Relaxed structures from a DFT study of a regular Si-Si bond near the interface of SiO2 on Si(001)

They can include metastable forms and reference structures, such as a clean host or a free molecule. Learned potentials proposed many of the starting structures, and made any amorphous part.

A reaction's end (H9NO86Si166), relaxed in r2SCAN:
262
Lattice="12.1738 0 0 0 12.1738 0 -0.3008 0.1299 29.8115" pbc="T T T"
Si 9.348 11.249 0.137
O 3.792 1.373 0.175
O 5.642 5.938 0.292
H 9.184 7.195 0.418
Si 2.571 8.98 0.435
O 10.369 10.033 0.413
Si 2.239 0.919 0.522
Si 11.88 7.637 0.476
Si 5.26 1.916 0.678
Si 11.885 3.889 0.731
Si 7.085 6.635 0.696
Si 7.095 10.57 0.671
Si 4.161 5.452 0.79
Si 9.535 3.24 0.878
O 9.9 0.225 1.12
Si 2.314 10.991 1.693
Si 10.902 9.335 1.818
Si 6.074 0.089 1.934
Si 8.319 4.974 1.888
Si 12.067 5.875 1.95
Si 3.426 7.343 1.936
Si 1.07 2.401 1.95
Si 7.112 8.591 2.006
Si 4.705 3.649 2.128
Si 9.635 1.378 2.258
Si 0.46 10.384 3.126
Si 4.138 11.565 3.171
Si 10.158 5.567 3.295
Si 1.663 6.645 3.323
Si 5.253 7.998 3.318
Si 9.034 9.06 3.297
Si 7.764 0.683 3.448
Si 2.832 3.073 3.378
Si 6.586 4.287 3.356
Si 11.548 1.776 3.473
Si 3.491 1.184 4.618
Si 1.05 8.557 4.575
Si 10.816 3.702 4.655
Si 2.309 4.9 4.74
Si 5.951 6.15 4.658
Si 9.603 7.318 4.743
Si 4.689 9.809 4.669
Si 8.412 10.933 4.651
Si 12.082 12.076 4.711
Si 7.155 2.497 4.77
Si 1.718 0.569 6.045
Si 5.296 1.834 6.029
Si 0.454 4.302 6.046
Si 11.454 7.958 6.033
Si 2.866 9.151 6
Si 6.564 10.355 6.013
Si 10.218 11.539 6.043
Si 9.021 3.075 6.062
Si 4.155 5.507 6.051
Si 7.762 6.718 6.062
Si 9.628 1.223 7.384
Si 1.083 2.441 7.365
Si 4.734 3.664 7.399
Si 8.392 4.891 7.419
Si 12.054 6.127 7.403
Si 3.524 7.34 7.387
Si 7.164 8.544 7.414
Si 10.822 9.744 7.431
Si 2.304 10.946 7.419
Si 5.957 12.187 7.38
Si 7.791 0.63 8.737
Si 11.445 1.844 8.748
Si 2.905 3.063 8.742
Si 6.563 4.262 8.768
Si 10.228 5.51 8.762
Si 1.711 6.711 8.758
Si 5.348 7.926 8.774
Si 8.994 9.131 8.787
Si 0.475 10.371 8.78
Si 4.139 11.563 8.754
Si 3.523 1.235 10.098
Si 7.2 2.448 10.122
Si 10.859 3.68 10.117
Si 2.333 4.883 10.121
Si 5.952 6.083 10.143
Si 1.083 8.53 10.111
Si 4.752 9.756 10.126
Si 8.396 10.988 10.111
Si 12.054 12.215 10.127
Si 9.599 7.293 10.15
Si 1.708 0.647 11.489
Si 5.358 1.834 11.452
Si 9.028 3.092 11.48
Si 0.531 4.262 11.486
Si 4.134 5.481 11.529
Si 7.779 6.667 11.524
Si 11.442 7.907 11.477
Si 2.914 9.126 11.453
Si 6.576 10.385 11.477
Si 10.22 11.61 11.47
Si 9.648 1.283 12.832
Si -0.065 6.085 12.831
Si 7.159 8.538 12.806
Si 10.803 9.753 12.786
Si 2.3 10.951 12.78
Si 5.963 12.215 12.842
Si 1.154 2.469 12.906
Si 4.782 3.626 12.859
Si 8.416 4.854 12.936
Si 3.502 7.336 12.864
Si 8.966 9.181 14.139
Si 0.474 10.311 14.109
Si 4.109 11.54 14.145
Si 7.801 0.741 14.175
Si 11.464 1.879 14.226
Si 10.328 5.493 14.21
Si 5.343 7.967 14.183
Si 3.028 2.996 14.294
Si 6.551 4.216 14.299
Si 1.712 6.684 14.266
Si 8.348 11.056 15.446
Si -0.121 12.137 15.444
Si 5.954 6.157 15.513
Si 9.706 7.389 15.462
Si 3.568 1.09 15.644
Si 2.496 4.878 15.609
Si 1.034 8.535 15.581
Si 4.744 9.772 15.568
Si 10.897 3.684 15.655
Si 7.133 2.387 15.769
Si 7.924 6.588 16.673
Si 10.254 11.423 16.744
Si 1.759 0.093 16.831
Si 6.416 10.927 16.779
Si 8.869 3.551 16.925
Si 0.671 4.297 16.918
Si 11.24 8.453 16.916
Si 2.811 9.339 16.855
Si 5.522 1.044 17.01
Si 4.287 5.561 17.047
O 8.271 5.063 17.161
O 10.701 9.942 17.287
O 2.302 10.81 17.357
O 0.359 5.772 17.537
H 4.782 4.334 17.742
H 10.004 0.138 17.91
O 7.829 7.629 17.928
O 1.263 0.773 18.225
O 1.049 3.362 18.209
O 3.053 8.407 18.2
O 6.862 10.169 18.178
O 11.377 7.839 18.427
O 9.211 3.116 18.47
Si 4.139 7.29 18.694
Si 11.734 6.322 18.826
Si 7.014 8.691 18.825
O 10.38 5.474 19.001
O 5.526 8.084 18.989
Si 1.599 2.104 19.061
Si 4.626 1.355 19.223
O 3.212 2.194 19.25
Si 9.682 4.162 19.628
O 4.362 12.034 19.843
O 0.518 6.237 20.108
O 5.648 2.158 20.198
O 3.744 6.712 20.189
O 7.828 8.862 20.204
O 0.819 1.993 20.475
O 10.792 3.428 20.505
O 8.443 4.669 20.504
H 2.219 10.953 20.667
O 6.117 5.765 20.84
O 8.045 1.532 21.084
H 2.442 7.972 21.073
O 8.711 11.202 21.149
Si 3.534 11.402 21.113
O 10.624 0.898 21.184
Si 11.573 2.222 21.21
Si 4.746 6.377 21.444
Si 6.583 2.06 21.516
Si 8.187 9.72 21.526
Si 7.3 4.952 21.583
Si 0.613 6.862 21.593
Si 9.131 0.488 21.678
O 1.708 8.044 21.692
O 4.342 10.164 21.774
O 11.34 7.466 21.958
O 6.734 3.542 22.148
O 3.388 0.385 22.241
O 5.087 7.727 22.251
O 4.085 5.262 22.406
O 9.355 9.048 22.386
O 6.847 9.768 22.419
O 5.915 1.079 22.631
O 0.938 5.626 22.588
O 11.83 2.705 22.732
Si 5.335 9.268 22.665
O 7.788 5.848 22.845
Si 10.505 8.207 23.11
Si 4.402 1.149 23.235
O 3.974 2.7 23.217
O 10.009 4.621 23.217
O 9.036 0.597 23.295
Si 3.947 4.238 23.652
Si 11.056 3.57 23.86
Si 9.012 5.701 23.899
O 11.518 9.107 24.008
O 9.791 7.103 24.074
Si 1.169 5.333 24.153
O 5.101 9.415 24.271
O 11.35 0.291 24.391
O 2.525 4.5 24.361
Si 9.904 0.99 24.595
O 4.343 0.46 24.709
O -0.037 4.405 24.727
O 10.164 2.576 24.764
O 5.09 4.492 24.781
O 1.264 6.734 24.936
O 1.793 12.053 24.895
O 4.91 7.036 25.236
O 8.509 5.189 25.343
Si 5.553 8.494 25.528
Si 0.301 12.194 25.508
Si 11.295 9.419 25.596
O 9.68 9.618 25.611
O 7.179 8.445 25.707
Si 3.156 12.279 25.756
O 9.168 0.52 25.933
Si 5.008 5.596 25.96
O -0.126 10.755 26.146
Si 1.153 7.405 26.405
O 0.362 1.319 26.506
O 11.9 8.179 26.46
Si 8.334 9.33 26.456
O 2.327 8.512 26.564
O 3.358 10.985 26.7
O 2.956 1.372 26.755
Si 7.887 5.08 26.825
O 6.373 5.692 26.824
O 7.6 10.75 26.752
O 3.759 5.271 26.924
O 4.91 8.979 26.941
O 7.577 3.549 27.225
Si 8.32 12.137 27.169
Si 3.399 9.48 27.286
Si 1.58 1.918 27.431
O 1.75 3.539 27.542
O 1.351 6.19 27.478
O 7.219 1.027 27.676
Si 2.425 5.005 27.809
O 8.92 8.646 27.779
O 8.839 5.858 27.885
H 6.529 6.922 28.168
Si 7.285 2.476 28.394
O 9.303 11.831 28.413
Si 9.052 7.3 28.712
O 1.249 1.222 28.861
N 7.075 7.408 28.877
H 6.78 8.381 28.853
O 3.157 9.416 28.89
O 10.725 7.344 28.967
H -0.179 4.232 29.132
O 5.887 2.605 29.233
H 6.04 10.461 29.215
O 8.555 2.635 29.375
O 2.884 5.127 29.36
O 0.825 8.469 29.78

A reaction's end (H9NO86Si166), relaxed in r2SCAN:
262
Lattice="12.1738 0 0 0 12.1738 0 -0.3008 0.1299 29.8115" pbc="T T T"
O 0.954 8.35 0.017
O 5.956 6.096 0.122
Si 9.349 11.272 0.105
O 3.785 1.393 0.25
Si 2.455 8.962 0.408
O 10.435 10.163 0.532
Si 2.233 0.934 0.558
Si 7.106 10.582 0.632
Si 5.26 1.92 0.749
Si 4.473 5.566 0.655
Si 7.437 6.659 0.684
Si 11.708 7.728 0.658
Si 11.886 3.932 0.763
Si 9.518 3.324 0.933
O 9.816 0.387 0.952
Si 2.31 10.991 1.694
Si 3.505 7.355 1.837
Si 6.098 0.077 1.949
Si 1.093 2.446 1.967
Si 12.078 5.903 1.992
Si 7.183 8.617 1.954
Si 10.903 9.472 1.965
Si 4.802 3.753 2.094
Si 8.389 5.014 2.056
Si 9.632 1.411 2.219
Si 0.515 10.432 3.195
Si 4.157 11.564 3.165
Si 2.899 3.153 3.333
Si 1.75 6.656 3.27
Si 5.307 8.027 3.259
Si 9.025 9.11 3.35
Si 7.79 0.693 3.45
Si 6.627 4.302 3.428
Si 10.233 5.575 3.404
Si 11.557 1.785 3.453
Si 3.532 1.23 4.574
Si 1.115 8.558 4.563
Si 10.859 3.687 4.699
Si 2.345 4.931 4.735
Si 5.976 6.195 4.659
Si 4.733 9.813 4.652
Si 8.43 10.973 4.69
Si 12.115 12.126 4.742
Si 7.194 2.494 4.798
Si 9.638 7.36 4.778
Si 1.769 0.622 6.034
Si 5.321 1.844 6.029
Si 11.51 7.981 6.035
Si 2.916 9.163 5.994
Si 6.581 10.378 6.027
Si 9.053 3.081 6.09
Si 0.503 4.313 6.056
Si 4.185 5.539 6.051
Si 7.787 6.746 6.074
Si 10.251 11.565 6.063
Si 5.974 0.031 7.39
Si 9.659 1.238 7.41
Si 1.131 2.466 7.382
Si 4.764 3.685 7.391
Si 8.417 4.911 7.424
Si 12.086 6.142 7.402
Si 3.554 7.36 7.395
Si 7.192 8.568 7.423
Si 10.869 9.764 7.434
Si 2.344 10.975 7.395
Si 7.813 0.643 8.744
Si 11.484 1.863 8.756
Si 2.946 3.085 8.751
Si 6.588 4.277 8.767
Si 10.258 5.526 8.76
Si 1.74 6.729 8.759
Si 5.378 7.943 8.78
Si 9.032 9.149 8.784
Si 0.52 10.4 8.772
Si 4.162 11.579 8.758
Si -0.084 0.058 10.129
Si 3.552 1.25 10.101
Si 7.223 2.463 10.122
Si 10.887 3.697 10.117
Si 2.362 4.903 10.122
Si 5.977 6.097 10.143
Si 9.626 7.308 10.146
Si 1.114 8.552 10.103
Si 4.775 9.77 10.126
Si 8.426 11.001 10.11
Si 1.74 0.661 11.492
Si 5.384 1.846 11.454
Si 9.053 3.105 11.475
Si 0.559 4.278 11.482
Si 4.16 5.498 11.529
Si 7.806 6.679 11.518
Si 11.47 7.927 11.465
Si 2.94 9.138 11.453
Si 6.602 10.395 11.469
Si 10.249 11.627 11.465
Si 9.672 1.298 12.828
Si -0.041 6.104 12.818
Si 7.18 8.549 12.798
Si 10.823 9.765 12.776
Si 2.326 10.96 12.779
Si 5.99 12.221 12.833
Si 1.182 2.483 12.899
Si 4.8 3.639 12.854
Si 8.438 4.865 12.928
Si 3.526 7.349 12.865
Si 8.983 9.195 14.129
Si 0.492 10.318 14.096
Si 4.14 11.546 14.14
Si 7.822 0.742 14.165
Si 11.492 1.899 14.215
Si 10.351 5.512 14.194
Si 5.369 7.974 14.178
Si 3.049 3.008 14.293
Si 6.57 4.224 14.287
Si 1.73 6.695 14.258
Si 9.712 7.4 15.447
Si 8.368 11.064 15.446
Si -0.104 12.148 15.421
Si 5.972 6.159 15.505
Si 3.597 1.098 15.632
Si 10.927 3.709 15.637
Si 2.506 4.889 15.605
Si 1.044 8.541 15.57
Si 4.773 9.777 15.564
Si 7.144 2.386 15.748
Si 7.94 6.582 16.668
Si 10.28 11.437 16.733
Si 1.781 0.096 16.796
Si 2.827 9.346 16.829
Si 6.444 10.918 16.791
Si 8.89 3.543 16.871
Si 0.688 4.321 16.931
Si 11.243 8.458 16.899
Si 5.543 1.04 17.011
Si 4.3 5.567 17.031
O 8.296 5.053 17.137
O 10.73 9.956 17.271
O 2.324 10.818 17.328
O 0.406 5.782 17.595
H 4.788 4.34 17.73
H 10.036 0.151 17.901
O 7.841 7.604 17.937
O 1.268 0.768 18.185
O 1.062 3.358 18.2
O 3.056 8.416 18.175
O 6.896 10.148 18.184
O 9.245 3.071 18.4
O 11.331 7.832 18.406
Si 4.134 7.295 18.668
Si 11.714 6.333 18.842
Si 7.023 8.666 18.832
Si 1.601 2.086 19.037
O 10.387 5.438 18.985
O 5.525 8.078 18.971
Si 4.627 1.338 19.218
O 3.21 2.175 19.245
Si 9.668 4.118 19.572
O 4.359 12.013 19.824
O 3.704 6.716 20.148
O 5.644 2.136 20.201
O 0.431 6.322 20.169
O 7.819 8.802 20.229
O 0.791 1.944 20.429
O 8.375 4.607 20.377
O 10.744 3.37 20.48
H 2.177 10.979 20.606
O 6.051 5.717 20.766
O 8.024 1.499 21.122
H 2.461 7.937 21.084
O 8.675 11.153 21.103
Si 3.498 11.385 21.076
O 10.597 0.844 21.179
Si 11.547 2.168 21.162
Si 4.702 6.35 21.4
Si 6.563 2.052 21.53
Si 7.27 4.938 21.482
Si 8.133 9.691 21.544
Si 9.103 0.423 21.664
Si 0.583 6.936 21.652
O 1.763 8.033 21.74
O 4.262 10.116 21.727
O 6.733 3.547 22.124
O 11.382 7.658 22.07
O 3.36 0.363 22.21
O 5.071 7.692 22.207
O 4.01 5.241 22.343
O 6.763 9.781 22.384
O 9.269 9.069 22.487
O 0.839 5.655 22.612
Si 5.263 9.24 22.633
O 5.869 1.103 22.655
O 11.842 2.666 22.674
O 7.822 5.892 22.666
O 10.013 4.617 23.101
Si 4.339 1.152 23.22
O 3.878 2.694 23.188
Si 10.438 8.254 23.22
O 9.017 0.451 23.288
Si 3.901 4.241 23.616
Si 11.028 3.545 23.75
Si 8.973 5.675 23.785
O 9.763 7.053 24.076
Si 1.104 5.317 24.161
O 11.313 9.162 24.245
O 4.996 9.381 24.231
O 2.485 4.527 24.343
O 11.304 0.241 24.479
Si 9.852 0.932 24.572
O 10.098 2.534 24.612
O 4.254 0.456 24.687
O -0.095 4.34 24.698
O 5.097 4.482 24.676
O 1.126 6.698 24.981
O 1.707 11.991 24.984
O 8.383 5.103 25.147
O 4.858 7.003 25.196
Si 5.467 8.464 25.493
O 7.093 8.495 25.64
Si 0.231 12.163 25.625
Si 3.105 12.273 25.77
O 9.093 0.596 25.944
Si 5.105 5.558 25.899
Si 11.203 9.375 25.857
O 9.614 9.401 26.131
O -0.238 10.761 26.324
H 9.907 3.238 26.372
Si 1.169 7.388 26.441
O 2.301 8.539 26.46
O 0.322 1.341 26.566
O -0.263 8.135 26.648
Si 8.084 9.308 26.632
O 2.924 1.385 26.749
Si 7.998 4.966 26.738
O 6.475 5.696 26.691
O 7.487 10.817 26.708
O 3.349 11.005 26.735
H 10.568 4.676 26.782
O 3.832 5.172 26.83
O 4.848 8.962 26.914
N 9.798 4.045 26.981
O 7.33 3.517 27.195
Si 8.289 12.133 27.182
Si 3.351 9.477 27.256
Si 1.576 1.936 27.463
O 1.476 6.196 27.514
O 1.779 3.556 27.606
O 8.705 6.078 27.742
O 7.268 1.013 27.838
Si 2.561 4.994 27.792
H 9.901 3.734 27.94
O 8.14 8.649 28.109
O 9.33 11.7 28.342
Si 7.225 2.519 28.432
Si 8.691 7.28 28.813
O 3.001 9.379 28.838
O 1.259 1.23 28.89
H -0.171 4.285 29.163
H 6.013 10.498 29.203
O 5.852 2.593 29.293
O 3.143 5.165 29.298
O 8.518 2.87 29.358
O 10.228 7.524 29.359

A reaction's end (H9NO86Si166), relaxed in r2SCAN:
262
Lattice="12.1738 0 0 0 12.1738 0 -0.3008 0.1299 29.8115" pbc="T T T"
O 1.11 8.433 0.025
Si 9.405 11.3 0.135
O 3.873 1.424 0.188
O 5.88 6.057 0.178
Si 2.591 9.027 0.458
O 10.498 10.192 0.536
Si 2.331 0.949 0.564
Si 11.843 7.815 0.577
Si 7.156 10.595 0.625
Si 5.356 1.957 0.675
Si 4.383 5.527 0.69
Si 7.31 6.562 0.826
Si 9.636 3.323 0.943
Si 12.006 3.858 0.885
O 9.866 0.362 1.047
Si 2.398 11.029 1.733
Si 6.164 0.112 1.929
Si 12.116 5.942 1.929
Si 3.533 7.361 1.875
Si 7.231 8.627 1.934
Si 10.975 9.486 1.951
Si 1.199 2.394 2.056
Si 4.833 3.723 2.098
Si 8.431 4.947 2.083
Si 9.675 1.432 2.269
Si 0.571 10.453 3.206
Si 4.237 11.598 3.182
Si 1.754 6.678 3.276
Si 5.363 8.009 3.268
Si 9.087 9.1 3.334
Si 2.975 3.128 3.393
Si 6.652 4.283 3.448
Si 10.284 5.598 3.378
Si 7.831 0.698 3.472
Si 11.61 1.768 3.496
Si 3.595 1.222 4.631
Si 1.149 8.575 4.578
Si 4.789 9.816 4.649
Si 10.908 3.703 4.689
Si 2.379 4.944 4.733
Si 6.018 6.184 4.675
Si 8.466 10.96 4.686
Si 7.22 2.484 4.825
Si 9.68 7.359 4.778
Si -0.018 12.115 4.779
Si 11.542 7.991 6.045
Si 2.961 9.171 5.995
Si 6.626 10.37 6.037
Si 1.81 0.618 6.062
Si 5.365 1.841 6.078
Si 9.095 3.092 6.084
Si 0.541 4.322 6.061
Si 4.214 5.548 6.059
Si 7.83 6.744 6.08
Si 10.28 11.555 6.075
Si 9.689 1.242 7.408
Si 1.161 2.472 7.39
Si 4.79 3.695 7.407
Si 8.451 4.911 7.431
Si -0.056 6.148 7.408
Si 3.587 7.368 7.402
Si 7.226 8.562 7.434
Si 2.382 10.971 7.412
Si 6.015 12.193 7.413
Si 10.893 9.762 7.452
Si 7.849 0.647 8.755
Si 11.51 1.866 8.759
Si 2.971 3.092 8.763
Si 6.617 4.286 8.776
Si 10.288 5.531 8.767
Si 1.768 6.738 8.765
Si 5.407 7.945 8.79
Si 9.057 9.148 8.8
Si 0.549 10.4 8.781
Si 4.195 11.576 8.774
Si -0.062 0.061 10.134
Si 3.576 1.253 10.106
Si 7.244 2.467 10.128
Si 10.909 3.699 10.123
Si 2.383 4.911 10.131
Si 1.136 8.556 10.114
Si 4.799 9.768 10.141
Si 8.449 11.003 10.122
Si 6 6.101 10.154
Si 9.648 7.308 10.158
Si 1.76 0.666 11.495
Si 5.402 1.852 11.46
Si 9.07 3.111 11.481
Si 0.577 4.284 11.488
Si 4.179 5.503 11.537
Si 7.825 6.684 11.53
Si 11.489 7.933 11.475
Si 2.96 9.142 11.464
Si 6.622 10.4 11.482
Si 10.271 11.63 11.473
Si 9.683 1.301 12.832
Si -0.025 6.11 12.824
Si 7.194 8.552 12.809
Si 10.836 9.77 12.785
Si 2.338 10.966 12.785
Si 5.999 12.227 12.841
Si 1.199 2.487 12.902
Si 4.811 3.642 12.861
Si 8.45 4.868 12.937
Si 3.539 7.351 12.874
Si 8.995 9.199 14.14
Si 0.502 10.329 14.104
Si 4.143 11.56 14.148
Si 7.831 0.744 14.17
Si 11.505 1.903 14.211
Si 10.363 5.52 14.196
Si 5.379 7.978 14.187
Si 3.057 3.018 14.302
Si 6.577 4.223 14.294
Si 1.741 6.703 14.268
Si -0.105 12.158 15.427
Si 5.972 6.157 15.511
Si 9.717 7.4 15.457
Si 8.371 11.067 15.454
Si 3.589 1.108 15.646
Si 10.939 3.714 15.625
Si 2.507 4.897 15.617
Si 1.046 8.551 15.573
Si 4.773 9.786 15.563
Si 7.145 2.382 15.753
Si 7.942 6.568 16.667
Si 10.28 11.443 16.74
Si 1.763 0.118 16.818
Si 2.823 9.371 16.825
Si 6.442 10.92 16.794
Si 8.906 3.531 16.854
Si 0.685 4.325 16.937
Si 11.246 8.463 16.906
Si 5.536 1.039 17.02
Si 4.297 5.581 17.043
O 8.305 5.037 17.129
O 10.737 9.962 17.275
O 2.319 10.839 17.333
O 0.393 5.782 17.606
H 4.78 4.359 17.755
H 10.04 0.155 17.909
O 7.824 7.586 17.936
O 1.232 0.772 18.213
O 1.052 3.361 18.206
O 3.051 8.448 18.171
O 6.892 10.139 18.181
O 9.295 3.051 18.372
O 11.33 7.838 18.413
Si 4.113 7.32 18.671
Si 11.694 6.334 18.848
Si 7.016 8.656 18.829
O 10.359 5.449 18.982
O 5.514 8.08 18.988
Si 1.568 2.094 19.063
Si 4.595 1.318 19.223
O 3.18 2.157 19.266
Si 9.643 4.118 19.55
O 4.329 11.988 19.822
O 3.637 6.762 20.144
O 5.606 2.116 20.206
O 0.393 6.313 20.187
O 7.832 8.79 20.213
O 8.285 4.578 20.263
O 0.757 2.003 20.462
O 10.693 3.412 20.521
H 2.104 11.022 20.576
O 5.942 5.665 20.712
O 10.579 0.865 21.144
O 7.99 1.466 21.081
H 2.309 8.034 21.117
O 8.707 11.133 21.108
Si 3.441 11.359 21.056
Si 11.504 2.205 21.196
Si 7.203 4.918 21.388
Si 4.63 6.346 21.377
Si 6.545 2.033 21.52
Si 8.084 9.7 21.527
Si 9.096 0.426 21.643
Si 0.453 6.965 21.662
O 4.129 10.032 21.683
O 1.605 8.089 21.772
O 11.198 7.634 22
O 6.721 3.538 22.093
O 3.356 0.308 22.22
O 5.062 7.663 22.202
O 3.899 5.247 22.308
O 6.656 9.854 22.255
O 7.787 5.918 22.516
O 9.107 9.039 22.568
Si 5.204 9.233 22.579
O 5.862 1.093 22.66
O 11.748 2.664 22.73
O 0.692 5.732 22.677
O 3.853 2.67 23.112
O 9.885 4.53 23.12
Si 4.326 1.133 23.207
Si 10.303 8.194 23.213
O 9.01 0.5 23.259
Si 3.76 4.208 23.543
Si 8.84 5.62 23.706
Si 10.922 3.517 23.833
O 9.648 6.972 24.071
O 2.32 4.411 24.231
Si 0.993 5.309 24.195
O 11.251 9.075 24.195
O 5.004 9.414 24.186
O 11.3 0.264 24.443
Si 9.83 0.917 24.578
O 4.239 0.48 24.695
O 10.034 2.514 24.737
O -0.223 4.377 24.743
O 4.89 4.505 24.664
O 1.69 12.026 24.944
O 8.043 4.978 24.952
O 1.178 6.631 25.091
O 4.792 7.061 25.134
Si 5.437 8.508 25.467
Si 0.211 12.153 25.591
O 7.048 8.505 25.696
Si 3.071 0.117 25.758
Si 4.814 5.612 25.839
Si 11.148 9.362 25.796
O 9.076 0.38 25.877
O 9.562 9.45 26.055
O -0.242 10.722 26.24
Si 7.661 5.15 26.509
Si 1.08 7.363 26.528
O 0.293 1.276 26.604
O 11.816 8.112 26.605
O 2.221 8.506 26.625
O 2.891 1.398 26.745
O 3.517 5.319 26.739
Si 8.094 9.248 26.711
O 3.274 11.004 26.71
O 6.13 5.598 26.751
O 4.795 8.984 26.877
O 7.478 10.746 26.938
O 8.652 6.307 27.018
Si 8.304 12.114 27.205
O 7.693 3.724 27.282
Si 3.319 9.495 27.285
Si 1.534 1.911 27.479
O 1.689 3.539 27.615
O 7.346 1.144 27.699
O 1.256 6.195 27.665
Si 2.38 5.008 27.834
O 8.354 8.467 28.102
Si 7.39 2.6 28.411
H 9.649 4.699 28.365
Si 9.226 7.034 28.408
O 9.362 11.805 28.389
O 1.29 1.22 28.927
O 3.13 9.464 28.893
N 9.865 5.477 28.975
H 10.872 5.533 29.022
O 10.497 7.834 29.138
O 5.976 2.676 29.236
H 6.051 10.507 29.207
H -0.012 4.085 29.287
O 3.097 5.141 29.287
O 8.641 2.777 29.414
H 7.864 6.755 29.387
